Relaxed structures: Fm-3m Cu(100) on I41/a AgTcO4(001)

4 cells of Cu(100) on 1 of AgTcO4(001), with [01-1] along [100]; the film is strained by +3.5% and +3.5% in the plane and −5.3% along its normal. The learned potential PET-MAD placed the film on the substrate, for up to three pairs of terminations. DFT then relaxed up to 6 Å on each side of the interface, with the rest of the substrate held and the rest of the film rigid, and the same atoms of each slab alone.

The interface (Ag8Cu28O32Tc8), relaxed in r2SCAN+rVV10:
76
Lattice="5.2266 0 0 0 5.2266 0 0 0 48" pbc="T T F"
O 3.758 0.839 7.089
O 1.46 4.388 7.088
Tc 2.61 5.226 8.037
Ag 5.222 2.612 8.171
O 1.785 1.201 8.984
O 3.436 4.027 8.987
O 4.447 1.225 10.077
O 0.774 4.006 10.07
Tc 5.226 0.001 11.016
Ag 2.609 2.612 10.953
O 1.219 0.755 11.975
O 4.009 4.471 11.977
O 4 1.883 12.962
O 1.227 3.343 12.962
Ag 2.613 0 13.928
Tc 0 2.613 13.928
O 0.73 1.387 14.894
O 4.497 3.84 14.894
O 3.343 1.387 15.824
O 1.883 3.84 15.824
Ag 0 0 16.79
Tc 2.613 2.613 16.79
O 1.387 1.883 17.756
O 3.84 3.343 17.756
O 3.84 0.73 18.685
O 1.387 4.497 18.685
Tc 2.613 0 19.651
Ag 0 2.613 19.651
O 1.883 1.227 20.617
O 3.343 4 20.617
O 4.497 1.227 21.547
O 0.73 4 21.547
Tc 0 0 22.513
Ag 2.613 2.613 22.513
O 1.227 0.73 23.479
O 4 4.497 23.479
O 4.001 1.847 24.455
O 1.179 3.376 24.524
Ag 2.551 0.156 25.368
Tc 5.152 2.659 25.458
O 4.283 3.863 26.38
O 0.648 1.516 26.518
O 1.82 4.263 27.275
O 3.267 1.542 27.418
Tc 2.87 3.096 28.051
Ag 0.408 0.404 28.775
O 4.218 3.689 29.06
O 1.763 2.712 29.434
Cu 1.684 4.166 30.839
Cu 1.727 1.445 30.875
Cu 4.358 1.542 30.928
Cu 4.344 4.238 30.888
Cu 3.028 2.86 32.548
Cu 0.427 0.227 32.559
Cu 3.011 0.223 32.561
Cu 0.406 2.858 32.586
Cu 1.719 1.547 34.265
Cu 4.325 1.535 34.265
Cu 1.717 4.152 34.278
Cu 4.327 4.165 34.268
Cu 0.409 0.236 35.956
Cu 3.022 0.236 35.956
Cu 0.409 2.849 35.956
Cu 3.022 2.849 35.956
Cu 1.715 1.543 37.614
Cu 4.328 1.543 37.614
Cu 1.715 4.157 37.614
Cu 4.328 4.157 37.614
Cu 0.408 0.235 39.307
Cu 3.021 0.235 39.307
Cu 0.408 2.849 39.307
Cu 3.021 2.849 39.307
Cu 1.715 1.542 40.934
Cu 4.328 1.542 40.934
Cu 1.715 4.155 40.934
Cu 4.328 4.155 40.934

The strained slab of Fm-3m Cu(100) alone (Cu28), relaxed in r2SCAN+rVV10:
28
Lattice="5.2266 0 0 0 5.2266 0 0 0 23.04" pbc="T T F"
Cu 1.688 1.54 6.468
Cu 4.302 1.54 6.468
Cu 1.688 4.152 6.468
Cu 4.302 4.153 6.468
Cu 0.381 0.233 8.106
Cu 2.995 0.233 8.105
Cu 0.382 2.847 8.107
Cu 2.995 2.846 8.106
Cu 1.688 1.54 9.822
Cu 4.301 1.54 9.822
Cu 1.688 4.154 9.822
Cu 4.301 4.153 9.822
Cu 0.382 0.234 11.52
Cu 2.995 0.234 11.52
Cu 0.382 2.847 11.52
Cu 2.995 2.847 11.52
Cu 1.688 1.54 13.178
Cu 4.301 1.54 13.178
Cu 1.688 4.154 13.178
Cu 4.301 4.154 13.178
Cu 0.381 0.233 14.871
Cu 2.994 0.233 14.871
Cu 0.381 2.846 14.871
Cu 2.994 2.846 14.871
Cu 1.688 1.54 16.498
Cu 4.301 1.54 16.498
Cu 1.688 4.153 16.498
Cu 4.301 4.153 16.498
